Relaxed structures: Im-3m Ta(110) on P-3m1 Sm2O2Se(01-11)

12 cells of Ta(110) on 3 of Sm2O2Se(01-11), with [001] along [10-1-1]; the film is strained by +3.2% and −4.3% in the plane and +0.9% along its normal. The learned potential PET-MAD placed the film on the substrate, for up to three pairs of terminations. DFT then relaxed up to 6 Å on each side of the interface, with the rest of the substrate held and the rest of the film rigid, and the same atoms of each slab alone.

The interface (O36Se18Sm36Ta60), relaxed in r2SCAN+rVV10:
150
Lattice="5.8902 7.7195 0 -5.8902 7.7195 0 0 0 40.96" pbc="T T F"
O -0.001 3.087 6.723
O -1.965 10.806 6.723
O 1.962 10.806 6.723
Se -1.963 7.395 7.142
Se 1.963 7.395 7.142
Se 0 15.115 7.142
Sm -3.928 9.847 7.245
Sm -0.002 9.847 7.245
Sm 3.925 9.847 7.245
Sm -0.001 5.106 7.601
Sm -1.965 12.826 7.601
Sm 1.962 12.826 7.601
O -1.964 4.166 8.297
O 1.963 4.166 8.297
O -0.001 11.886 8.297
O -3.925 9.287 9.414
O 0.002 9.287 9.414
O 3.928 9.287 9.414
Sm 0 0.562 10.085
Sm -1.964 8.282 10.085
Sm 1.963 8.282 10.085
Se -3.928 5.965 10.3
Se -0.001 5.965 10.3
Se 3.925 5.965 10.3
Sm -1.962 3.622 10.442
Sm 1.965 3.622 10.442
Sm 0.001 11.341 10.442
O 0.002 2.641 11.117
O -1.962 10.36 11.117
O 1.965 10.36 11.117
O 0 0.104 12.309
O -1.963 7.823 12.309
O 1.963 7.823 12.309
Sm -3.927 6.793 13.066
Sm 0 6.793 13.066
Sm 3.927 6.793 13.066
Se -1.963 4.494 13.201
Se 1.963 4.494 13.201
Se 0 12.214 13.201
Sm 0 2.196 13.336
Sm -1.963 9.915 13.336
Sm 1.963 9.915 13.336
O -3.927 8.885 14.093
O 0 8.885 14.093
O 3.927 8.885 14.093
O -3.927 6.325 15.362
O 0 6.325 15.362
O 3.927 6.325 15.362
Sm -1.963 5.295 16.119
Sm 1.963 5.295 16.119
Sm 0 13.014 16.119
Se 0 2.996 16.254
Se -1.963 10.716 16.254
Se 1.963 10.716 16.254
Sm -3.927 8.417 16.389
Sm 0 8.417 16.389
Sm 3.927 8.417 16.389
O -1.963 7.387 17.146
O 1.963 7.387 17.146
O 0 15.106 17.146
O -1.962 4.849 18.422
O 1.945 4.835 18.389
O 0.02 12.549 18.394
Sm -1.965 11.518 19.109
Sm -0.018 3.821 19.18
Sm 1.987 11.528 19.199
Se -3.95 9.204 19.312
Se 0.021 9.212 19.319
Sm 1.958 6.943 19.38
Se 3.932 9.2 19.41
Sm 0.013 14.65 19.391
Sm -1.964 6.939 19.46
O 3.926 5.962 20.075
O -3.947 5.936 20.17
O 0.031 5.959 20.174
O -1.985 11.017 21.301
O -0.082 3.382 21.43
O 2.052 11.075 21.467
Sm -3.959 10.047 22.188
Sm -0.034 10.057 22.201
Sm 3.899 5.414 22.299
Sm 3.966 10.151 22.426
Sm -3.942 5.411 22.479
Sm 0.037 5.444 22.48
Se -1.968 7.734 22.569
O 2.026 4.45 22.974
O -0.119 12.16 22.974
Se 0.004 15.406 22.987
Se 2.027 7.854 23.077
O -1.952 4.651 23.66
Ta 2.208 4.109 25.007
Ta -0.443 11.915 25.015
Ta -1.669 6.699 25.139
Ta 0.306 1.634 25.225
Ta -2.526 9.368 25.231
Ta 4.323 6.752 25.29
Ta 2.4 11.89 25.347
Ta -0.659 4.104 25.362
Ta 1.276 6.644 25.431
Ta -4.561 6.771 25.387
Ta 3.224 9.247 25.42
Ta 0.359 9.299 25.365
Ta 1.33 2.866 27.585
Ta 3.289 5.423 27.558
Ta -2.585 5.461 27.62
Ta -0.665 8.02 27.565
Ta 2.292 7.991 27.643
Ta 5.272 7.997 27.589
Ta -3.545 8.055 27.593
Ta -1.613 10.611 27.563
Ta 1.305 10.603 27.616
Ta 0.359 13.152 27.604
Ta -1.625 2.86 27.658
Ta 0.333 5.41 27.665
Ta 0.346 1.584 29.961
Ta -0.636 4.157 29.961
Ta 2.309 4.157 29.961
Ta -4.563 6.73 29.961
Ta -1.618 6.73 29.961
Ta 1.328 6.73 29.961
Ta 4.273 6.73 29.961
Ta -2.599 9.303 29.961
Ta 0.346 9.303 29.961
Ta 3.291 9.303 29.961
Ta -0.636 11.876 29.961
Ta 2.309 11.876 29.961
Ta -1.618 2.869 32.337
Ta 1.327 2.869 32.337
Ta -2.6 5.442 32.337
Ta 0.345 5.442 32.337
Ta 3.29 5.442 32.337
Ta -3.581 8.016 32.337
Ta -0.636 8.016 32.337
Ta 2.309 8.016 32.337
Ta 5.254 8.016 32.337
Ta -1.618 10.589 32.337
Ta 1.327 10.589 32.337
Ta 0.345 13.162 32.337
Ta 0.344 1.58 34.568
Ta -0.638 4.153 34.568
Ta 2.307 4.153 34.568
Ta -4.565 6.726 34.568
Ta -1.62 6.726 34.568
Ta 1.325 6.726 34.568
Ta 4.271 6.726 34.568
Ta -2.601 9.3 34.568
Ta 0.344 9.3 34.568
Ta 3.289 9.3 34.568
Ta -0.638 11.873 34.568
Ta 2.307 11.873 34.568

The strained slab of Im-3m Ta(110) alone (Ta60), relaxed in r2SCAN+rVV10:
60
Lattice="5.8902 7.7195 0 -5.8902 7.7195 0 0 0 22.4" pbc="T T F"
Ta 0.388 1.548 6.587
Ta -0.592 4.121 6.587
Ta 2.351 4.121 6.587
Ta -4.519 6.694 6.587
Ta -1.575 6.694 6.587
Ta 1.371 6.694 6.587
Ta 4.316 6.695 6.587
Ta -2.556 9.268 6.587
Ta 0.388 9.268 6.587
Ta 3.333 9.267 6.587
Ta -0.594 11.841 6.587
Ta 2.352 11.841 6.587
Ta -1.575 2.835 8.852
Ta 1.37 2.835 8.853
Ta -2.557 5.408 8.853
Ta 0.389 5.408 8.853
Ta 3.334 5.408 8.852
Ta -3.538 7.981 8.852
Ta -0.593 7.981 8.852
Ta 2.352 7.981 8.853
Ta 5.297 7.981 8.853
Ta -1.575 10.554 8.853
Ta 1.37 10.554 8.852
Ta 0.389 13.127 8.852
Ta 0.389 1.548 11.201
Ta -0.593 4.121 11.201
Ta 2.352 4.121 11.201
Ta -4.52 6.694 11.201
Ta -1.575 6.694 11.201
Ta 1.37 6.694 11.201
Ta 4.315 6.694 11.201
Ta -2.557 9.268 11.201
Ta 0.389 9.268 11.201
Ta 3.334 9.268 11.201
Ta -0.593 11.841 11.201
Ta 2.352 11.841 11.201
Ta -1.575 2.834 13.577
Ta 1.37 2.834 13.577
Ta -2.557 5.407 13.577
Ta 0.388 5.407 13.577
Ta 3.333 5.407 13.577
Ta -3.539 7.98 13.577
Ta -0.594 7.98 13.577
Ta 2.351 7.98 13.577
Ta 5.297 7.98 13.577
Ta -1.575 10.553 13.577
Ta 1.37 10.553 13.577
Ta 0.388 13.126 13.577
Ta 0.387 1.545 15.808
Ta -0.595 4.118 15.808
Ta 2.35 4.118 15.808
Ta -4.522 6.691 15.808
Ta -1.577 6.691 15.808
Ta 1.368 6.691 15.808
Ta 4.313 6.691 15.808
Ta -2.558 9.264 15.808
Ta 0.387 9.264 15.808
Ta 3.332 9.264 15.808
Ta -0.595 11.837 15.808
Ta 2.35 11.837 15.808
